Relaxed structures from a DFT study of Ti on Zr's site in a stack of monoclinic ZrO2(010) between TiN(001) electrodes

They can include metastable forms and reference structures, such as a clean host or a free molecule. Learned potentials proposed many of the starting structures, and made any amorphous part.

A periodic cell (N60O112Ti61Zr55, net moment 0.6 μB), relaxed in r2SCAN:
288
Lattice="10.6607 0 0 3.6445 10.1684 0 0.1102 0.0105 29.9772" pbc="T T T"
Ti 9.646 1.495 0.023
Ti 5.606 2.405 0.033
Ti 10.295 5.739 0.035
N 8.25 6.126 0.005
Ti 4.502 8.992 0.044
Ti 3.189 0.625 0.077
N 7.624 1.92 0.073
Ti 7.932 4.022 0.105
N 5.895 4.441 0.052
Ti 3.82 4.871 0.056
N 12.378 5.269 0.051
Ti 6.209 6.524 0.061
Ti 12.673 7.293 0.087
N 10.643 7.809 0.066
Ti 8.576 8.173 0.085
N 6.503 8.67 0.063
Ti 10.91 9.98 0.104
Ti 5.253 0.208 2.112
N 3.173 0.634 2.096
Ti 1.099 1.044 2.066
N 9.699 1.471 2.103
N 5.558 2.329 2.114
Ti 3.478 2.766 2.111
N 1.422 3.16 2.084
Ti 10.027 3.572 2.062
N 7.957 4.016 2.117
N 3.802 4.864 2.117
Ti 12.386 5.277 2.137
N 10.325 5.7 2.122
N 6.192 6.553 2.123
Ti 4.121 6.969 2.14
N 12.714 7.396 2.134
Ti 10.654 7.811 2.147
N 8.58 8.252 2.132
Ti 6.502 8.678 2.142
N 4.434 9.094 2.098
Ti 13.021 9.529 2.064
Ti 7.638 1.903 2.159
Ti 5.875 4.433 2.151
Ti 8.262 6.138 2.16
N 10.961 9.944 2.151
N 5.249 0.211 4.215
Ti 3.169 0.644 4.179
N 1.112 1.054 4.206
Ti 9.715 1.47 4.23
N 7.637 1.899 4.244
Ti 5.562 2.332 4.229
N 3.495 2.751 4.203
Ti 1.415 3.169 4.235
N 10.021 3.59 4.232
Ti 7.965 4.01 4.236
N 5.884 4.443 4.245
Ti 3.807 4.869 4.219
N 12.402 5.289 4.247
Ti 10.339 5.701 4.244
N 8.266 6.135 4.239
Ti 6.196 6.552 4.231
N 4.127 6.988 4.222
Ti 12.713 7.417 4.234
Ti 8.587 8.257 4.228
N 6.509 8.687 4.217
Ti 4.424 9.125 4.212
N 13.036 9.527 4.24
Ti 10.986 9.943 4.245
N 10.648 7.829 4.26
Ti 5.244 0.223 6.301
N 3.186 0.642 6.328
Ti 1.129 1.069 6.34
Ti 7.637 1.877 6.333
N 5.574 2.326 6.349
Ti 3.507 2.736 6.288
N 1.436 3.176 6.331
N 7.953 4.011 6.333
N 3.822 4.879 6.312
N 10.336 5.714 6.346
Ti 8.274 6.139 6.319
N 6.201 6.58 6.324
Ti 4.126 7.021 6.299
N 12.724 7.419 6.347
N 8.578 8.262 6.337
Ti 6.518 8.702 6.288
N 4.448 9.127 6.346
N 10.968 9.948 6.346
N 9.713 1.475 6.353
Ti 10.016 3.595 6.412
Ti 5.89 4.45 6.365
Ti 12.414 5.298 6.382
Ti 10.648 7.833 6.391
Ti 13.046 9.53 6.405
N 5.252 0.203 8.402
Ti 9.68 1.47 8.407
Ti 5.541 2.279 8.425
N 3.518 2.767 8.359
Ti 1.531 3.138 8.377
Ti 7.914 3.994 8.383
Ti 3.868 4.898 8.358
Ti 10.258 5.71 8.394
N 8.27 6.127 8.394
Ti 6.193 6.639 8.385
N 4.151 7.031 8.399
Ti 12.819 7.433 8.406
Ti 8.482 8.309 8.391
N 6.519 8.718 8.398
Ti 4.559 9.11 8.438
Ti 10.892 9.992 8.391
Ti 3.253 0.638 8.499
N 1.14 1.113 8.504
N 7.622 1.871 8.497
N 10.008 3.592 8.539
N 5.894 4.457 8.481
N 12.427 5.312 8.507
N 10.623 7.822 8.528
N 13.063 9.53 8.578
O 3.281 0.74 10.43
O 3.897 4.88 10.424
O 6.245 6.595 10.436
O 1.374 3.251 10.476
O 8.431 8.225 10.545
O 4.515 9.427 10.463
O 11.041 9.809 10.468
O 5.638 2.432 10.615
O 7.876 3.797 10.63
O 9.561 1.48 10.703
Zr 9.882 3.615 10.706
Zr 5.875 4.55 10.675
Zr 2.019 5.324 10.685
O 10.468 5.648 10.693
O 12.635 7.46 10.661
Zr 10.37 7.787 10.686
Zr 13.246 9.47 10.834
Zr 1.627 1.229 11.139
Zr 7.229 1.527 11.322
Ti 6.997 7.694 11.695
O 7.957 6.42 12.57
O 10.613 3.194 12.689
O 5.48 4.706 12.739
O 12.246 10.048 12.7
O 0.559 0.305 12.789
O 5.995 0.558 12.778
O 2.404 5.212 12.781
O 5.29 7.451 12.809
O 10.622 7.687 12.797
O 6.959 9.424 12.783
O 2.603 2.174 12.89
O 7.898 2.541 13.081
Zr 4.189 1.108 13.553
Zr 9.75 1.403 13.69
Zr 4.1 6.047 13.743
Zr 9.402 6.436 13.913
Zr 1.429 3.779 14.035
Zr 5.409 9.068 14.121
Zr 10.833 9.354 14.094
Zr 6.646 3.814 14.178
O 4.862 2.794 14.669
O 3.751 7.87 14.748
O 9.134 8.094 14.839
O 10.763 5.293 15.029
O 10.306 2.732 15.132
O 8.043 5.203 15.093
O 3.285 0.265 15.207
O 8.636 0.347 15.237
O 2.743 5.227 15.272
O 5.346 5.279 15.289
O 0.629 0.186 15.383
O 5.987 0.272 15.436
O 2.205 2.792 15.603
O 6.469 7.958 15.618
O 11.789 7.989 15.561
O 7.363 2.873 15.833
Zr 3.926 3.839 16.314
Zr 13.536 9.022 16.27
Zr 9.201 3.848 16.359
Zr 8.204 9.114 16.367
Zr 11.918 6.223 16.665
Zr 1.953 1.1 16.78
Zr 6.548 6.256 16.762
Zr 7.308 1.104 16.863
O 3.807 2.139 17.449
O 2.942 7.276 17.393
O 8.286 7.31 17.392
O 9.069 2.189 17.564
O 10.46 4.859 17.704
O 5.118 4.815 17.819
O 2.467 4.799 17.885
O 7.788 4.862 17.891
O 4.195 9.871 17.864
O 6.849 9.909 17.913
O 9.516 9.896 17.914
O 12.21 9.881 17.927
O 1.088 2.203 18.232
O 10.96 7.28 18.239
O 6.434 2.193 18.344
O 5.608 7.266 18.267
Zr 3.85 6.193 18.899
Zr 9.224 6.229 18.896
Zr 4.693 1.147 19.006
Zr 10.021 1.093 18.975
Zr 11.83 3.939 19.354
Zr 6.491 3.973 19.379
Zr 5.609 9.014 19.388
Zr 10.939 9.015 19.409
O 4.727 2.91 20.055
O 10.084 2.859 20.061
O 3.86 7.938 20.064
O 9.198 7.939 20.089
O 10.588 5.334 20.42
O 2.579 5.36 20.425
O 7.926 5.351 20.422
O 0.781 0.236 20.495
O 3.434 0.236 20.493
O 6.095 0.242 20.544
O 8.753 0.237 20.523
O 5.251 5.358 20.506
O 2.101 2.867 20.811
O 7.367 2.887 20.892
O 6.569 7.974 20.887
O 11.836 7.959 20.907
Zr 9.143 3.915 21.497
Zr 3.815 3.97 21.525
Zr 13.621 8.978 21.538
Zr 8.304 9.011 21.583
Zr 2.064 1.124 21.987
Zr 6.545 6.237 21.995
Zr 11.84 6.194 21.979
Zr 7.343 1.201 22.089
O 9.081 2.24 22.7
O 3.779 2.271 22.652
O 2.83 7.321 22.719
O 8.249 7.335 22.818
O 10.455 4.771 22.931
O 4.19 9.906 22.987
O 9.489 10.044 23.027
O 2.445 4.796 23.091
O 5.117 4.821 23.067
O 7.755 4.829 23.096
O 1.013 2.246 23.317
O 5.452 7.335 23.319
O 6.85 10.078 23.354
O 10.861 7.254 23.473
O 12.115 10.067 23.468
O 6.42 2.319 23.573
Zr 10.131 1.17 24.148
Zr 9.251 5.949 24.125
Zr 3.817 6.192 24.156
Zr 4.699 1.402 24.262
Zr 10.588 9.007 24.539
Zr 12.031 3.784 24.637
Zr 5.506 8.943 24.58
Zr 6.37 4.204 24.703
O 2.732 2.592 25.505
O 10.237 2.637 25.519
O 4 7.783 25.496
O 5.63 0.073 25.621
O 0.844 0.286 25.587
O 5.164 2.873 25.645
O 10.635 5.005 25.56
O 5.174 5.536 25.623
O 2.38 5.63 25.601
O 7.935 5.235 25.679
O 9.634 7.393 25.651
O 6.892 8.273 25.803
O 11.952 8.682 25.974
Zr 11.521 6.649 26.536
Zr 7.854 7.003 26.922
Zr 3.789 3.013 27.321
Zr 4.337 6.771 27.306
Zr 10.17 3.649 27.411
Zr 1.321 0.866 27.565
Zr 5.447 0.212 27.731
O 3.355 0.864 27.739
O 9.926 1.363 27.85
O 1.5 3.032 27.839
Zr 12.908 9.466 27.773
O 10.379 5.675 27.929
O 12.95 7.313 27.925
O 4.408 9.046 27.921
O 5.562 2.256 28.025
O 3.877 4.893 27.962
O 6.22 6.599 27.99
O 8.721 8.375 28.039
O 11.047 10.11 28.023
N 10.107 3.597 29.826
N 1.231 1.011 29.861
N 3.589 2.781 29.917
N 4.235 6.965 29.931
N 13.106 9.505 29.916
N 5.341 0.218 29.966
Ti 1.514 3.254 29.974

A periodic cell (N60O112Ti61Zr55, net moment 0.7 μB), relaxed in r2SCAN:
288
Lattice="10.6607 0 0 3.6445 10.1684 0 0.1102 0.0105 29.9772" pbc="T T T"
Ti 9.637 1.469 0.021
Ti 5.602 2.376 0.027
Ti 1.403 3.212 -0.002
N 5.891 4.408 0.05
Ti 3.814 4.845 0.05
N 12.375 5.239 0.05
Ti 10.294 5.704 0.03
N 8.246 6.092 0.005
Ti 4.495 8.966 0.042
Ti 3.187 0.588 0.073
N 7.619 1.89 0.067
Ti 7.928 3.995 0.099
Ti 6.207 6.498 0.054
Ti 12.667 7.262 0.079
N 10.643 7.777 0.067
Ti 8.567 8.139 0.084
N 6.5 8.639 0.051
Ti 10.905 9.948 0.096
Ti 5.245 0.17 2.111
N 3.169 0.596 2.093
Ti 1.096 1.004 2.073
N 9.695 1.436 2.093
N 5.553 2.293 2.105
Ti 3.474 2.73 2.107
N 1.418 3.123 2.081
Ti 10.023 3.539 2.058
N 7.952 3.981 2.109
Ti 5.868 4.402 2.15
N 3.798 4.828 2.111
Ti 12.385 5.239 2.136
N 10.321 5.665 2.118
N 6.187 6.519 2.115
Ti 4.121 6.937 2.139
N 12.71 7.36 2.124
Ti 10.647 7.775 2.144
N 8.574 8.218 2.128
Ti 6.497 8.639 2.123
N 4.43 9.056 2.092
Ti 13.015 9.494 2.062
N 10.956 9.908 2.143
Ti 7.633 1.865 2.153
Ti 8.257 6.106 2.161
N 5.244 0.169 4.212
Ti 3.167 0.596 4.182
N 1.104 1.015 4.19
Ti 9.704 1.434 4.214
N 7.631 1.86 4.235
Ti 5.559 2.287 4.216
N 3.489 2.709 4.197
Ti 1.408 3.134 4.222
N 10.015 3.55 4.225
Ti 7.96 3.967 4.235
N 5.879 4.401 4.236
Ti 3.802 4.821 4.217
N 12.396 5.245 4.242
Ti 10.336 5.655 4.246
N 8.262 6.093 4.233
Ti 6.192 6.521 4.216
N 4.122 6.945 4.215
Ti 12.706 7.375 4.231
Ti 8.583 8.219 4.207
N 6.507 8.642 4.236
Ti 4.42 9.077 4.194
N 13.03 9.487 4.224
Ti 10.979 9.904 4.242
N 10.643 7.789 4.252
Ti 5.244 0.18 6.297
N 3.176 0.597 6.307
Ti 1.108 1.027 6.301
N 9.7 1.433 6.343
Ti 7.621 1.839 6.321
Ti 3.501 2.694 6.281
N 1.427 3.131 6.332
N 7.949 3.967 6.327
Ti 5.885 4.411 6.345
N 3.816 4.83 6.311
N 10.336 5.666 6.345
Ti 8.273 6.089 6.303
N 6.198 6.52 6.306
Ti 4.121 6.965 6.286
N 12.717 7.372 6.343
N 8.581 8.213 6.321
N 4.44 9.077 6.314
N 10.962 9.905 6.337
N 5.564 2.285 6.352
Ti 10.013 3.55 6.398
Ti 12.412 5.25 6.369
Ti 10.637 7.786 6.379
Ti 6.519 8.635 6.361
Ti 13.04 9.486 6.381
N 5.248 0.175 8.382
Ti 3.204 0.653 8.424
N 1.109 1.04 8.403
Ti 9.688 1.418 8.407
N 3.504 2.708 8.377
Ti 1.497 3.064 8.399
Ti 7.916 3.948 8.38
Ti 3.858 4.827 8.357
Ti 10.273 5.658 8.392
N 8.274 6.078 8.382
Ti 6.205 6.544 8.38
N 4.134 6.964 8.353
Ti 12.804 7.399 8.397
Ti 8.543 8.224 8.403
N 6.513 8.656 8.447
Ti 4.474 9.081 8.397
Ti 10.91 9.948 8.381
N 7.611 1.826 8.454
Ti 5.531 2.243 8.46
N 5.891 4.409 8.478
N 12.431 5.263 8.508
N 10.639 7.775 8.503
N 10.008 3.54 8.572
N 13.065 9.492 8.576
O 3.131 0.473 10.361
O 3.917 4.856 10.409
O 6.234 6.626 10.43
Ti 6.534 8.545 10.409
O 1.409 3.197 10.49
O 7.871 3.751 10.518
O 8.455 8.243 10.522
O 4.574 9.125 10.455
O 11.064 9.766 10.46
O 9.464 1.446 10.642
O 5.635 2.429 10.57
O 12.642 7.453 10.637
Zr 5.931 4.652 10.728
Zr 2.036 5.301 10.718
O 10.487 5.601 10.656
Zr 10.371 7.774 10.688
Zr 9.868 3.573 10.779
Zr 13.315 9.483 10.905
Zr 7.193 1.488 11.303
Zr 1.862 1.341 11.587
O 0.402 0.29 12.633
O 10.757 3.033 12.651
O 5.427 4.665 12.738
O 12.234 9.941 12.72
O 5.974 0.518 12.777
O 2.357 5.283 12.785
O 10.533 7.622 12.778
O 6.656 10.02 12.786
O 8.212 5.192 12.865
O 5.247 7.483 12.893
O 2.78 2.433 13.008
O 7.945 2.445 13.017
Zr 9.683 1.409 13.707
Zr 4.11 6.101 13.743
Zr 4.347 1.193 13.787
Zr 9.363 6.346 13.923
Zr 1.431 3.831 14.1
Zr 6.887 4.101 14.076
Zr 5.453 9.045 14.133
Zr 10.792 9.302 14.084
O 8.995 8.15 14.727
O 4.926 2.886 14.768
O 3.701 7.913 14.803
O 10.757 5.344 15.04
O 10.291 2.809 15.096
O 8.616 0.358 15.244
O 0.644 0.244 15.314
O 3.328 0.277 15.319
O 2.752 5.252 15.298
O 5.412 5.362 15.254
O 5.963 0.321 15.396
O 8.062 5.404 15.388
O 2.209 2.822 15.631
O 11.726 8.019 15.577
O 7.465 2.934 15.7
O 6.445 7.996 15.667
Zr 3.973 3.868 16.301
Zr 13.536 9.071 16.252
Zr 9.221 3.888 16.406
Zr 8.222 9.101 16.378
Zr 11.924 6.272 16.697
Zr 1.962 1.118 16.792
Zr 7.304 1.185 16.817
Zr 6.558 6.269 16.788
O 2.918 7.337 17.42
O 3.777 2.192 17.489
O 8.275 7.353 17.46
O 9.047 2.235 17.576
O 10.478 4.908 17.733
O 5.125 4.864 17.813
O 4.192 9.911 17.838
O 2.462 4.858 17.919
O 9.528 9.947 17.896
O 12.193 9.951 17.926
O 7.799 4.876 17.97
O 6.856 9.942 17.954
O 1.065 2.241 18.228
O 6.403 2.266 18.284
O 5.596 7.303 18.304
O 10.952 7.326 18.258
Zr 3.845 6.237 18.904
Zr 9.224 6.262 18.93
Zr 10.017 1.122 18.974
Zr 4.688 1.174 18.995
Zr 6.487 4.002 19.397
Zr 11.836 3.969 19.355
Zr 5.613 9.039 19.399
Zr 10.94 9.065 19.401
O 4.737 2.925 20.077
O 10.08 2.886 20.066
O 3.848 7.974 20.077
O 9.201 7.978 20.11
O 10.591 5.359 20.434
O 0.775 0.27 20.492
O 3.438 0.268 20.516
O 6.097 0.282 20.541
O 8.752 0.267 20.529
O 2.582 5.391 20.45
O 5.249 5.385 20.515
O 7.928 5.39 20.471
O 2.103 2.891 20.816
O 7.375 2.904 20.885
O 6.563 8.005 20.909
O 11.828 7.993 20.917
Zr 9.146 3.936 21.502
Zr 3.815 3.992 21.526
Zr 13.611 9.005 21.541
Zr 8.303 9.037 21.587
Zr 2.063 1.149 21.985
Zr 11.842 6.22 21.979
Zr 6.548 6.258 22.003
Zr 7.337 1.224 22.087
O 3.768 2.301 22.67
O 9.072 2.262 22.709
O 2.824 7.348 22.732
O 8.244 7.358 22.838
O 10.457 4.789 22.937
O 4.187 9.93 22.99
O 9.486 10.064 23.03
O 2.443 4.818 23.105
O 5.116 4.841 23.074
O 7.751 4.843 23.109
O 1.004 2.267 23.322
O 5.443 7.354 23.329
O 6.842 10.107 23.372
O 10.858 7.269 23.483
O 12.108 10.087 23.475
O 6.411 2.339 23.574
Zr 10.118 1.19 24.146
Zr 9.248 5.963 24.124
Zr 3.811 6.211 24.155
Zr 4.69 1.416 24.261
Zr 10.587 9.018 24.535
Zr 12.033 3.798 24.634
Zr 5.488 8.964 24.572
Zr 6.364 4.215 24.702
O 2.723 2.591 25.511
O 10.222 2.643 25.53
O 3.993 7.793 25.505
O 5.629 0.08 25.623
O 0.815 0.29 25.595
O 10.633 5.007 25.561
O 2.383 5.641 25.615
O 5.173 5.553 25.627
O 5.158 2.885 25.652
O 7.927 5.25 25.682
O 9.626 7.399 25.659
O 6.878 8.322 25.814
O 11.951 8.679 25.973
Zr 11.51 6.648 26.535
Zr 7.821 7.021 26.896
Zr 3.786 2.992 27.322
Zr 4.324 6.754 27.298
Zr 10.17 3.639 27.411
Zr 1.317 0.85 27.559
Zr 5.44 0.182 27.722
O 3.35 0.841 27.743
O 1.496 3.008 27.846
Zr 12.908 9.452 27.76
O 9.922 1.34 27.855
O 10.399 5.651 27.939
O 12.942 7.301 27.929
O 4.404 9.03 27.924
O 5.559 2.223 28.026
O 3.873 4.871 27.962
O 6.21 6.584 27.988
O 8.723 8.346 28.044
O 11.041 10.082 28.023
N 10.102 3.568 29.828
N 1.228 0.981 29.861
N 3.586 2.754 29.917
N 4.228 6.936 29.931
N 13.098 9.477 29.911
N 5.336 0.188 29.964

A periodic cell (N60O112Ti61Zr55, net moment 0.6 μB), relaxed in r2SCAN:
288
Lattice="10.6607 0 0 3.6445 10.1684 0 0.1102 0.0105 29.9772" pbc="T T T"
N 5.271 0.177 0.001
Ti 9.691 1.46 0.039
Ti 5.643 2.377 0.041
Ti 1.449 3.202 0.021
Ti 10.342 5.705 0.05
N 8.294 6.09 0.024
Ti 3.228 0.594 0.093
N 7.667 1.888 0.087
Ti 7.979 3.991 0.12
N 5.938 4.408 0.071
Ti 3.858 4.84 0.067
N 12.426 5.236 0.077
Ti 6.249 6.494 0.065
Ti 12.721 7.265 0.095
N 10.684 7.775 0.083
Ti 8.616 8.138 0.088
N 6.543 8.637 0.08
Ti 4.538 8.968 0.057
Ti 10.952 9.943 0.119
Ti 5.295 0.169 2.127
N 3.22 0.598 2.116
Ti 1.147 1.002 2.092
N 9.746 1.434 2.119
N 5.605 2.293 2.128
Ti 3.526 2.731 2.129
N 1.471 3.122 2.109
Ti 10.077 3.537 2.088
N 8.005 3.979 2.131
N 3.851 4.828 2.138
N 10.373 5.663 2.14
N 6.239 6.519 2.135
N 12.761 7.359 2.148
N 8.625 8.216 2.143
N 4.481 9.056 2.115
Ti 13.068 9.491 2.085
Ti 7.684 1.865 2.175
Ti 5.921 4.402 2.177
Ti 12.435 5.24 2.161
Ti 8.309 6.104 2.172
Ti 4.17 6.934 2.154
Ti 10.701 7.772 2.163
Ti 6.548 8.64 2.153
N 11.008 9.907 2.163
N 5.302 0.174 4.232
Ti 3.224 0.6 4.21
N 1.163 1.013 4.226
Ti 5.615 2.293 4.245
N 3.549 2.712 4.23
N 10.075 3.547 4.25
N 8.319 6.093 4.249
Ti 6.247 6.519 4.248
N 4.18 6.947 4.246
Ti 8.639 8.219 4.242
N 6.563 8.645 4.245
Ti 4.479 9.079 4.229
Ti 9.765 1.429 4.251
N 7.688 1.859 4.262
Ti 1.47 3.129 4.255
Ti 8.019 3.966 4.259
N 5.936 4.404 4.26
Ti 3.859 4.828 4.253
N 12.456 5.245 4.27
Ti 10.395 5.654 4.266
Ti 12.769 7.374 4.256
N 10.704 7.788 4.27
N 13.088 9.484 4.256
Ti 11.038 9.906 4.253
Ti 5.308 0.192 6.319
N 3.245 0.595 6.338
Ti 3.567 2.696 6.321
Ti 8.339 6.088 6.327
N 6.26 6.532 6.346
Ti 4.185 6.972 6.331
N 8.643 8.219 6.321
Ti 6.564 8.652 6.327
Ti 1.182 1.021 6.356
N 9.765 1.427 6.376
Ti 7.684 1.835 6.353
N 5.63 2.295 6.386
N 1.494 3.127 6.367
Ti 10.08 3.543 6.416
N 8.011 3.965 6.353
Ti 5.947 4.415 6.357
N 3.882 4.834 6.355
Ti 12.474 5.248 6.403
N 10.401 5.664 6.369
N 12.784 7.371 6.379
Ti 10.713 7.784 6.39
N 4.505 9.079 6.372
Ti 13.111 9.481 6.42
N 11.03 9.903 6.369
Ti 8.602 8.241 8.324
N 5.323 0.176 8.407
Ti 9.73 1.395 8.438
N 3.579 2.709 8.426
Ti 1.584 3.054 8.435
Ti 7.959 3.984 8.41
Ti 3.958 4.842 8.416
Ti 10.331 5.67 8.416
N 8.336 6.084 8.406
Ti 6.279 6.57 8.421
N 4.206 6.984 8.399
Ti 12.842 7.409 8.45
Ti 10.947 9.915 8.432
Ti 3.305 0.612 8.454
N 1.196 1.04 8.483
N 7.677 1.817 8.471
Ti 5.607 2.269 8.512
N 5.964 4.441 8.542
N 12.497 5.256 8.537
N 10.668 7.765 8.545
N 6.622 8.639 8.524
Ti 4.6 9.06 8.489
N 10.071 3.534 8.559
N 13.127 9.479 8.618
O 3.352 0.365 10.398
O 4.013 4.948 10.444
O 6.336 6.683 10.437
O 1.442 3.158 10.513
O 7.955 3.806 10.476
O 4.637 9.262 10.501
O 11.059 9.708 10.493
O 5.724 2.505 10.619
O 9.502 1.411 10.668
Zr 2.096 5.276 10.735
O 10.505 5.589 10.671
O 12.655 7.429 10.654
Zr 9.923 3.529 10.755
Zr 10.273 7.737 10.794
Ti 6.926 8.489 10.871
Zr 6.082 4.739 10.956
Zr 13.329 9.437 10.954
Zr 1.845 1.153 11.403
Zr 7.182 1.425 11.367
O 8.445 7.688 11.818
O 6.655 9.71 12.644
O 0.403 0.263 12.675
O 5.923 0.449 12.744
O 10.63 3.101 12.681
O 7.682 5.176 12.69
O 12.215 9.944 12.731
O 5.174 4.564 12.778
O 2.278 5.204 12.791
O 2.721 2.193 12.885
O 5.123 7.41 12.872
O 10.716 7.511 12.891
O 7.877 2.416 13.045
Zr 8.992 6.505 13.552
Zr 4.263 1.154 13.71
Zr 9.657 1.392 13.719
Zr 3.975 6.067 13.751
Zr 11.881 3.92 14.145
Zr 6.691 4.03 14.108
Zr 5.344 9.01 14.09
Zr 10.776 9.227 14.099
O 8.915 8.143 14.665
O 4.843 2.811 14.762
O 3.607 7.913 14.791
O 10.587 5.359 14.99
O 10.213 2.783 15.124
O 3.236 0.247 15.225
O 8.572 0.351 15.245
O 7.938 5.403 15.231
O 0.574 0.229 15.309
O 2.615 5.274 15.314
O 5.27 5.321 15.267
O 5.926 0.272 15.399
O 2.128 2.818 15.567
O 6.371 7.971 15.619
O 11.654 8.042 15.631
O 7.379 2.94 15.724
Zr 3.862 3.858 16.288
Zr 9.13 3.963 16.331
Zr 8.158 9.1 16.336
Zr 13.477 9.067 16.271
Zr 1.891 1.119 16.748
Zr 6.486 6.265 16.747
Zr 11.812 6.269 16.656
Zr 7.256 1.179 16.802
O 3.713 2.177 17.449
O 2.844 7.319 17.413
O 8.223 7.345 17.404
O 8.999 2.262 17.551
O 10.403 4.91 17.709
O 5.052 4.848 17.802
O 4.133 9.912 17.831
O 2.394 4.836 17.899
O 7.729 4.89 17.916
O 6.791 9.934 17.903
O 9.462 9.937 17.89
O 12.137 9.958 17.926
O 1.022 2.236 18.21
O 6.348 2.252 18.282
O 5.54 7.298 18.273
O 10.887 7.326 18.262
Zr 9.952 1.151 18.939
Zr 3.781 6.231 18.876
Zr 9.162 6.274 18.904
Zr 4.631 1.169 18.966
Zr 11.78 3.97 19.337
Zr 6.431 3.999 19.367
Zr 5.557 9.04 19.372
Zr 10.881 9.066 19.392
O 4.68 2.926 20.052
O 10.035 2.891 20.058
O 3.802 7.972 20.058
O 9.139 7.983 20.096
O 2.534 5.39 20.436
O 7.877 5.388 20.437
O 10.54 5.367 20.419
O 0.728 0.268 20.483
O 3.385 0.268 20.485
O 6.041 0.285 20.539
O 8.703 0.277 20.524
O 5.204 5.381 20.506
O 2.056 2.897 20.808
O 7.326 2.911 20.875
O 6.513 8.01 20.895
O 11.784 8.001 20.91
Zr 9.102 3.949 21.486
Zr 3.775 3.993 21.509
Zr 13.573 9.014 21.518
Zr 8.255 9.048 21.58
Zr 2.021 1.153 21.962
Zr 11.807 6.224 21.96
Zr 6.509 6.261 21.978
Zr 7.303 1.228 22.068
O 3.736 2.303 22.663
O 9.04 2.273 22.701
O 2.797 7.352 22.718
O 8.214 7.36 22.82
O 10.424 4.796 22.923
O 4.149 9.94 22.985
O 9.457 10.064 23.032
O 2.412 4.824 23.1
O 5.083 4.846 23.067
O 7.722 4.851 23.09
O 0.981 2.271 23.322
O 5.418 7.355 23.326
O 6.812 10.103 23.341
O 10.836 7.278 23.478
O 12.081 10.1 23.475
O 6.38 2.345 23.564
Zr 10.088 1.208 24.138
Zr 9.227 5.975 24.109
Zr 3.783 6.219 24.144
Zr 4.667 1.417 24.25
Zr 5.449 8.977 24.55
Zr 10.58 9.029 24.532
Zr 12.022 3.797 24.635
Zr 6.343 4.228 24.683
O 2.701 2.571 25.526
O 10.21 2.646 25.541
O 3.976 7.795 25.509
O 5.635 0.096 25.631
O 0.783 0.289 25.604
O 5.14 2.894 25.642
O 10.619 5.013 25.56
O 2.377 5.625 25.62
O 5.156 5.562 25.622
O 7.895 5.294 25.656
O 9.622 7.404 25.658
O 6.85 8.384 25.811
O 11.946 8.684 25.98
Zr 11.514 6.648 26.533
Zr 7.805 7.071 26.86
Zr 3.804 2.992 27.322
Zr 4.344 6.747 27.294
Zr 10.208 3.632 27.426
Zr 1.352 0.843 27.548
Zr 5.481 0.192 27.731
O 3.383 0.844 27.764
Zr 12.942 9.444 27.755
O 9.965 1.339 27.877
O 1.531 3 27.871
O 12.967 7.301 27.931
O 4.438 9.029 27.936
O 5.588 2.231 28.032
O 3.906 4.866 27.977
O 10.468 5.633 27.961
O 6.234 6.588 27.992
O 8.738 8.351 28.046
O 11.081 10.081 28.045
N 1.274 0.979 29.881
N 3.632 2.75 29.943
N 10.15 3.563 29.857
N 13.144 9.475 29.922
N 4.272 6.935 29.95
